Relaxed crystal structures

CrAs (F-43m), relaxed in r2SCAN:
{"group": "F-43m", "cell": {"a": 5.642}, "sites": [["Cr", "4a", 0, 0, 0], ["As", "4c", 0.25, 0.25, 0.25]]}

CrAs (Pnma), no spin, relaxed in r2SCAN:
{"group": "Pnma", "cell": {"a": 5.664, "b": 3.234, "c": 6.065}, "sites": [["Cr", "4c", 0.0092, 0.25, 0.1848], ["As", "4c", 0.1918, 0.25, 0.5728]]}
